Relaxed structures: Pmc21 AlInN2(100) [wurtzite (11-20)] on Fm-3m CaF2(110)

2 cells of AlInN2(100) on 3 of CaF2(110), with [001] along [001]; the film is strained by +1.1% and −0.1% in the plane and −0.2% along its normal. The learned potential PET-MAD placed the film on the substrate, for up to three pairs of terminations. DFT then relaxed up to 6 Å on each side of the interface, with the rest of the substrate held and the rest of the film rigid, and the same atoms of each slab alone.

The interface (24 Al, 30 Ca, 60 F, 24 In and 48 N atoms), relaxed in r2SCAN+rVV10:
186
Lattice="0 5.4269 0 -11.5121 0 0 0 0 50.4" pbc="T T F"
F -11.509 1.426 6.536
F -7.672 1.426 6.536
F -3.835 1.426 6.536
F -11.509 4 6.544
F -7.671 4 6.544
F -3.834 4 6.544
Ca -9.591 2.713 6.723
Ca -5.753 2.713 6.723
Ca -1.916 2.713 6.723
Ca -11.511 0 8.395
Ca -7.673 0 8.395
Ca -3.836 0 8.395
F -9.591 1.349 8.498
F -5.754 1.349 8.498
F -1.917 1.349 8.498
F -9.591 4.078 8.5
F -5.754 4.078 8.5
F -1.916 4.078 8.5
F -11.511 1.355 10.381
F -7.673 1.355 10.381
F -3.836 1.355 10.381
Ca -9.593 2.713 10.417
Ca -5.755 2.713 10.417
Ca -1.918 2.713 10.417
F -7.674 4.071 10.382
F -3.836 4.071 10.382
F 0.001 4.071 10.382
Ca -7.675 0 12.311
Ca -3.837 0 12.311
Ca 0 0 12.311
F -9.593 1.357 12.311
F -5.756 1.357 12.311
F -1.919 1.357 12.311
F -9.593 4.07 12.311
F -5.756 4.07 12.311
F -1.919 4.07 12.311
F -7.675 1.357 14.23
F -3.837 1.357 14.23
F 0 1.357 14.23
Ca -9.593 2.713 14.23
Ca -5.756 2.713 14.23
Ca -1.919 2.713 14.23
F -7.675 4.07 14.23
F -3.837 4.07 14.23
F 0 4.07 14.23
Ca -7.675 0 16.149
Ca -3.837 0 16.149
Ca 0 0 16.149
F -9.593 1.357 16.149
F -5.756 1.357 16.149
F -1.919 1.357 16.149
F -9.593 4.07 16.149
F -5.756 4.07 16.149
F -1.919 4.07 16.149
F -7.675 1.357 18.067
F -3.837 1.357 18.067
F 0 1.357 18.067
Ca -9.593 2.713 18.067
Ca -5.756 2.713 18.067
Ca -1.919 2.713 18.067
F -7.675 4.07 18.067
F -3.837 4.07 18.067
F 0 4.07 18.067
F -5.726 1.299 19.945
Ca -0.009 0.083 19.991
F -9.688 1.396 19.977
F -1.857 1.406 19.998
F -5.755 4.018 19.96
F -9.653 4.084 20.035
F -1.877 4.084 19.975
Ca -7.665 5.41 20.003
Ca -3.844 5.409 19.998
F -7.787 1.415 21.69
F -3.695 1.408 21.823
Ca -5.776 2.513 21.893
Ca -9.41 2.848 21.931
Ca -2.048 2.872 21.901
F -11.49 2.069 22.043
F -7.493 4.008 21.965
F -4 4.003 21.952
F -1.53 4.999 22.457
F -9.894 5.026 22.673
F -5.788 0.61 22.98
Ca -3.75 0.032 23.689
Ca -0.088 0.655 23.81
Ca -7.67 5.145 23.902
F -2.146 1.646 24.321
F -8.11 1.848 24.308
F -5.734 4.141 24.691
F -11.507 4.135 24.8
N -3.157 3.961 25.701
N -4.582 1.122 25.765
N -10.426 1.189 25.757
N -8.813 4.015 25.762
Al -3.056 2.144 25.935
Al -8.849 2.174 25.925
Al -4.772 4.742 26.121
Al -10.443 4.774 26.091
In -5.743 2.018 27.344
In -2.011 4.77 27.338
N -7.856 1.553 27.437
In -11.511 2.057 27.402
In -7.763 4.782 27.448
N -2.082 1.549 27.45
N -11.435 4.238 27.573
N -5.707 4.201 27.601
N -10.412 1.266 29.086
N -4.666 1.266 29.076
Al -8.711 2.077 29.108
Al -2.957 2.077 29.1
N -8.854 3.97 29.099
N -3.075 3.979 29.064
Al -10.552 4.801 29.147
Al -4.778 4.796 29.148
N -7.839 1.533 30.743
N -2.083 1.533 30.743
In -11.502 2.091 30.744
In -5.746 2.091 30.744
N -11.413 4.281 30.742
N -5.657 4.281 30.742
In -7.758 4.771 30.742
In -2.002 4.771 30.742
N -10.417 1.272 32.385
N -4.661 1.272 32.385
Al -8.707 2.066 32.384
Al -2.95 2.066 32.384
N -8.86 3.959 32.384
N -3.104 3.959 32.384
Al -10.553 4.806 32.384
Al -4.796 4.806 32.384
N -7.839 1.533 34.025
N -2.083 1.533 34.025
In -11.502 2.091 34.026
In -5.746 2.091 34.026
N -11.413 4.281 34.025
N -5.657 4.281 34.025
In -7.758 4.771 34.025
In -2.002 4.771 34.025
N -10.417 1.272 35.667
N -4.661 1.272 35.667
Al -8.707 2.066 35.666
Al -2.95 2.066 35.666
N -8.86 3.959 35.666
N -3.104 3.959 35.666
Al -10.553 4.806 35.666
Al -4.796 4.806 35.666
N -7.839 1.533 37.308
N -2.083 1.533 37.308
In -11.502 2.091 37.308
In -5.746 2.091 37.308
N -11.413 4.281 37.307
N -5.657 4.281 37.307
In -7.758 4.771 37.307
In -2.002 4.771 37.307
N -10.417 1.272 38.949
N -4.661 1.272 38.949
Al -8.707 2.066 38.949
Al -2.95 2.066 38.949
N -8.86 3.959 38.948
N -3.104 3.959 38.948
Al -10.553 4.806 38.949
Al -4.796 4.806 38.949
N -7.849 1.544 40.579
N -2.093 1.544 40.579
In -11.504 2.074 40.586
In -5.748 2.074 40.586
N -11.415 4.266 40.575
N -5.659 4.266 40.575
In -7.762 4.777 40.577
In -2.006 4.777 40.577
Al -8.705 2.058 42.242
Al -2.949 2.058 42.242
Al -10.559 4.773 42.239
Al -4.803 4.773 42.239
N -10.403 1.239 42.26
N -4.647 1.239 42.26
N -8.863 3.952 42.257
N -3.107 3.952 42.257
In -7.66 4.867 43.749
In -1.904 4.867 43.749
N -7.823 1.494 43.794
N -2.067 1.494 43.794
In -5.849 2.152 43.755
In -0.093 2.152 43.755
N -11.444 4.205 43.788
N -5.688 4.205 43.788

The strained slab of Pmc21 AlInN2(100) [wurtzite (11-20)] alone (24 Al, 24 In and 48 N atoms), relaxed in r2SCAN+rVV10:
96
Lattice="0 5.4269 0 -11.5121 0 0 0 0 32" pbc="T T F"
N -10.422 1.202 6.997
N -4.666 1.202 6.997
N -8.866 3.915 6.996
N -3.11 3.915 6.996
Al -8.938 2.16 7.302
Al -3.182 2.16 7.302
Al -10.35 4.873 7.3
Al -4.593 4.873 7.3
In -5.79 2.061 8.578
In -0.034 2.061 8.578
In -7.741 4.774 8.577
In -1.985 4.774 8.577
N -7.859 1.531 8.698
N -2.103 1.531 8.698
N -11.428 4.247 8.698
N -5.672 4.247 8.698
N -10.44 1.279 10.288
N -4.684 1.279 10.288
Al -8.734 2.086 10.332
Al -2.978 2.086 10.332
N -8.851 3.984 10.284
N -3.095 3.984 10.284
Al -10.552 4.81 10.328
Al -4.795 4.81 10.328
N -7.854 1.546 11.941
N -2.098 1.546 11.941
In -5.761 2.104 11.942
In -0.005 2.104 11.942
N -11.428 4.293 11.941
N -5.672 4.293 11.941
In -7.773 4.783 11.941
In -2.017 4.783 11.941
N -10.432 1.284 13.583
N -4.676 1.284 13.583
Al -8.722 2.078 13.582
Al -2.965 2.078 13.582
N -8.875 3.972 13.582
N -3.119 3.972 13.582
Al -10.568 4.819 13.582
Al -4.811 4.819 13.582
N -7.854 1.546 15.224
N -2.098 1.546 15.224
In -5.761 2.104 15.224
In -0.005 2.104 15.224
N -11.428 4.293 15.223
N -5.672 4.293 15.223
In -7.773 4.783 15.223
In -2.017 4.783 15.223
N -10.432 1.284 16.865
N -4.676 1.284 16.865
Al -8.722 2.078 16.865
Al -2.965 2.078 16.865
N -8.875 3.972 16.864
N -3.119 3.972 16.864
Al -10.568 4.819 16.864
Al -4.811 4.819 16.864
N -7.854 1.546 18.506
N -2.098 1.546 18.506
In -5.761 2.104 18.507
In -0.005 2.104 18.507
N -11.428 4.293 18.505
N -5.672 4.293 18.505
In -7.773 4.783 18.505
In -2.017 4.783 18.505
N -10.432 1.284 20.148
N -4.676 1.284 20.148
Al -8.722 2.078 20.147
Al -2.965 2.078 20.147
N -8.875 3.972 20.147
N -3.119 3.972 20.147
Al -10.568 4.819 20.147
Al -4.811 4.819 20.147
N -7.864 1.556 21.777
N -2.108 1.556 21.777
In -5.763 2.086 21.784
In -0.007 2.086 21.784
N -11.43 4.278 21.773
N -5.674 4.278 21.773
In -7.777 4.789 21.775
In -2.021 4.789 21.775
Al -8.72 2.071 23.441
Al -2.963 2.071 23.441
Al -10.575 4.785 23.438
Al -4.818 4.785 23.438
N -10.418 1.252 23.459
N -4.662 1.252 23.459
N -8.877 3.965 23.456
N -3.121 3.965 23.456
In -7.675 4.879 24.947
In -1.919 4.879 24.947
N -7.838 1.506 24.993
N -2.082 1.506 24.993
In -5.864 2.165 24.953
In -0.108 2.165 24.953
N -11.46 4.218 24.986
N -5.703 4.218 24.986

The interface (24 Al, 30 Ca, 60 F, 24 In and 48 N atoms), relaxed in r2SCAN+rVV10:
186
Lattice="0 5.4269 0 -11.5121 0 0 0 0 51.2" pbc="T T F"
F -11.509 1.426 6.69
F -7.672 1.426 6.69
F -3.835 1.426 6.69
F -11.509 4 6.698
F -7.671 4 6.698
F -3.834 4 6.698
Ca -9.591 2.713 6.878
Ca -5.753 2.713 6.878
Ca -1.916 2.713 6.878
Ca -11.511 0 8.549
Ca -7.673 0 8.549
Ca -3.836 0 8.549
F -9.591 1.349 8.652
F -5.754 1.349 8.652
F -1.917 1.349 8.652
F -9.591 4.078 8.654
F -5.754 4.078 8.654
F -1.916 4.078 8.654
F -11.511 1.355 10.536
F -7.673 1.355 10.536
F -3.836 1.355 10.536
F -7.674 4.071 10.537
F -3.836 4.071 10.537
F 0.001 4.071 10.537
Ca -9.593 2.713 10.571
Ca -5.755 2.713 10.571
Ca -1.918 2.713 10.571
Ca -7.675 0 12.466
Ca -3.837 0 12.466
Ca 0 0 12.466
F -9.593 1.357 12.466
F -5.756 1.357 12.466
F -1.919 1.357 12.466
F -9.593 4.07 12.466
F -5.756 4.07 12.466
F -1.919 4.07 12.466
F -7.675 1.357 14.384
F -3.837 1.357 14.384
F 0 1.357 14.384
Ca -9.593 2.713 14.384
Ca -5.756 2.713 14.384
Ca -1.919 2.713 14.384
F -7.675 4.07 14.384
F -3.837 4.07 14.384
F 0 4.07 14.384
Ca -7.675 0 16.303
Ca -3.837 0 16.303
Ca 0 0 16.303
F -9.593 1.357 16.303
F -5.756 1.357 16.303
F -1.919 1.357 16.303
F -9.593 4.07 16.303
F -5.756 4.07 16.303
F -1.919 4.07 16.303
F -7.675 1.357 18.221
F -3.837 1.357 18.221
F 0 1.357 18.221
Ca -9.593 2.713 18.221
Ca -5.756 2.713 18.221
Ca -1.919 2.713 18.221
F -7.675 4.07 18.221
F -3.837 4.07 18.221
F 0 4.07 18.221
Ca -7.664 0.015 20.117
Ca -3.83 0.017 20.148
F -1.851 1.323 20.12
F -5.886 1.396 20.141
F -1.968 4.038 20.146
F -9.606 4.094 20.144
Ca 0 5.422 20.132
F -9.528 1.386 20.179
F -5.698 4.09 20.168
F -3.921 1.562 21.724
F -11.39 1.414 22.044
F -0.128 4.078 22.033
F -7.614 4.205 22.01
Ca -1.95 2.599 22.056
Ca -9.579 2.839 22.077
Ca -5.723 2.803 22.106
F -7.634 1.528 22.303
F -3.793 4.106 22.263
F -2.077 0.859 23.489
F -9.595 4.372 23.666
Ca -0.048 0.064 23.838
Ca -7.816 0.179 24.022
F -6.083 4.147 24.159
F -4.773 1.403 24.266
F -9.722 1.468 24.317
Ca -3.671 4.877 24.318
F -1.599 3.829 24.458
N -6.762 0.991 26.409
N -0.846 0.964 26.425
In -4.751 1.723 26.415
In -10.367 1.697 26.462
N -10.293 3.767 26.522
N -4.426 3.79 26.457
In -6.431 4.35 26.554
In -0.788 4.284 26.551
N -3.506 0.775 27.925
N -9.243 0.763 28.023
Al -1.769 1.544 27.971
Al -7.557 1.56 28.024
N -7.683 3.46 28.003
Al -9.398 4.304 28.038
N -1.954 3.433 28.06
Al -3.616 4.301 28.053
In -4.555 1.586 29.65
N -0.944 1.037 29.676
N -6.668 1.056 29.679
In -10.349 1.58 29.672
N -10.237 3.768 29.708
N -4.495 3.785 29.69
In -6.601 4.292 29.694
In -0.824 4.279 29.694
N -9.249 0.778 31.319
N -3.493 0.778 31.319
Al -7.538 1.572 31.318
Al -1.782 1.572 31.318
N -7.692 3.466 31.318
N -1.936 3.466 31.318
Al -9.385 4.313 31.318
Al -3.629 4.313 31.318
N -6.671 1.04 32.96
N -0.915 1.04 32.96
In -10.334 1.598 32.96
In -4.578 1.598 32.96
N -10.245 3.787 32.959
N -4.489 3.787 32.959
In -6.59 4.277 32.959
In -0.834 4.277 32.959
N -9.249 0.778 34.601
N -3.493 0.778 34.601
Al -7.538 1.572 34.601
Al -1.782 1.572 34.601
N -7.692 3.466 34.6
N -1.936 3.466 34.6
Al -9.385 4.313 34.6
Al -3.629 4.313 34.6
N -6.671 1.04 36.242
N -0.915 1.04 36.242
In -10.334 1.598 36.243
In -4.578 1.598 36.243
N -10.245 3.787 36.241
N -4.489 3.787 36.241
In -6.59 4.277 36.241
In -0.834 4.277 36.241
N -9.249 0.778 37.884
N -3.493 0.778 37.884
Al -7.538 1.572 37.883
Al -1.782 1.572 37.883
N -7.692 3.466 37.883
N -1.936 3.466 37.883
Al -9.385 4.313 37.883
Al -3.629 4.313 37.883
N -6.671 1.04 39.524
N -0.915 1.04 39.524
In -10.334 1.598 39.525
In -4.578 1.598 39.525
N -10.245 3.787 39.524
N -4.489 3.787 39.524
In -6.59 4.277 39.524
In -0.834 4.277 39.524
Al -7.549 1.58 41.13
Al -1.793 1.58 41.13
Al -9.37 4.303 41.132
Al -3.614 4.303 41.132
N -9.259 0.773 41.177
N -3.503 0.773 41.177
N -7.666 3.48 41.179
N -1.91 3.48 41.179
N -6.668 1.02 42.764
N -0.912 1.02 42.764
N -10.25 3.736 42.763
N -4.494 3.736 42.763
In -10.363 1.55 42.886
In -4.607 1.55 42.886
In -6.556 4.26 42.886
In -0.8 4.26 42.886
Al -7.754 1.645 44.149
Al -1.998 1.645 44.149
Al -9.165 4.358 44.148
Al -3.409 4.358 44.148
N -9.235 0.685 44.455
N -3.479 0.685 44.455
N -7.685 3.398 44.457
N -1.929 3.398 44.457

The strained slab of Pmc21 AlInN2(100) [wurtzite (11-20)] alone (24 Al, 24 In and 48 N atoms), relaxed in r2SCAN+rVV10:
96
Lattice="0 5.4269 0 -11.5121 0 0 0 0 32" pbc="T T F"
N -6.639 1.028 7.012
N -0.882 1.028 7.012
In -10.416 1.678 7.028
In -4.66 1.678 7.028
N -10.286 3.741 7.015
N -4.53 3.741 7.015
In -6.508 4.391 7.03
In -0.752 4.391 7.03
N -9.226 0.766 8.538
N -3.47 0.766 8.538
N -7.699 3.478 8.539
N -1.943 3.478 8.539
Al -7.53 1.587 8.558
Al -1.774 1.587 8.558
Al -9.395 4.303 8.559
Al -3.639 4.303 8.559
N -6.677 1.077 10.23
N -0.921 1.077 10.23
In -10.329 1.607 10.206
In -4.573 1.607 10.206
N -10.245 3.799 10.234
N -4.489 3.799 10.234
In -6.596 4.311 10.211
In -0.84 4.311 10.211
N -9.246 0.805 11.854
N -3.49 0.805 11.854
Al -7.535 1.599 11.854
Al -1.779 1.599 11.854
N -7.689 3.492 11.854
N -1.933 3.492 11.854
Al -9.382 4.339 11.854
Al -3.626 4.339 11.854
N -6.668 1.066 13.495
N -0.912 1.066 13.495
In -10.331 1.624 13.496
In -4.575 1.624 13.496
N -10.242 3.814 13.495
N -4.486 3.814 13.495
In -6.587 4.304 13.494
In -0.831 4.304 13.494
N -9.246 0.805 15.137
N -3.49 0.805 15.137
Al -7.535 1.599 15.136
Al -1.779 1.599 15.136
N -7.689 3.492 15.136
N -1.933 3.492 15.136
Al -9.382 4.339 15.136
Al -3.626 4.339 15.136
N -6.668 1.066 16.777
N -0.912 1.066 16.777
In -10.331 1.624 16.778
In -4.575 1.624 16.778
N -10.242 3.814 16.777
N -4.486 3.814 16.777
In -6.587 4.304 16.777
In -0.831 4.304 16.777
N -9.246 0.805 18.419
N -3.49 0.805 18.419
Al -7.535 1.599 18.419
Al -1.779 1.599 18.419
N -7.689 3.492 18.418
N -1.933 3.492 18.418
Al -9.382 4.339 18.418
Al -3.626 4.339 18.418
N -6.668 1.066 20.06
N -0.912 1.066 20.06
In -10.331 1.624 20.061
In -4.575 1.624 20.061
N -10.242 3.814 20.059
N -4.486 3.814 20.059
In -6.587 4.304 20.059
In -0.831 4.304 20.059
N -9.256 0.799 21.712
N -3.5 0.799 21.712
Al -7.546 1.606 21.666
Al -1.79 1.606 21.666
N -7.663 3.507 21.715
N -1.907 3.507 21.715
Al -9.367 4.33 21.667
Al -3.611 4.33 21.667
N -6.665 1.046 23.299
N -0.909 1.046 23.299
N -10.247 3.763 23.298
N -4.491 3.763 23.298
In -10.36 1.577 23.421
In -4.604 1.577 23.421
In -6.553 4.287 23.421
In -0.797 4.287 23.421
Al -7.751 1.672 24.684
Al -1.995 1.672 24.684
Al -9.162 4.385 24.683
Al -3.406 4.385 24.683
N -9.232 0.712 24.991
N -3.476 0.712 24.991
N -7.682 3.424 24.992
N -1.926 3.424 24.992
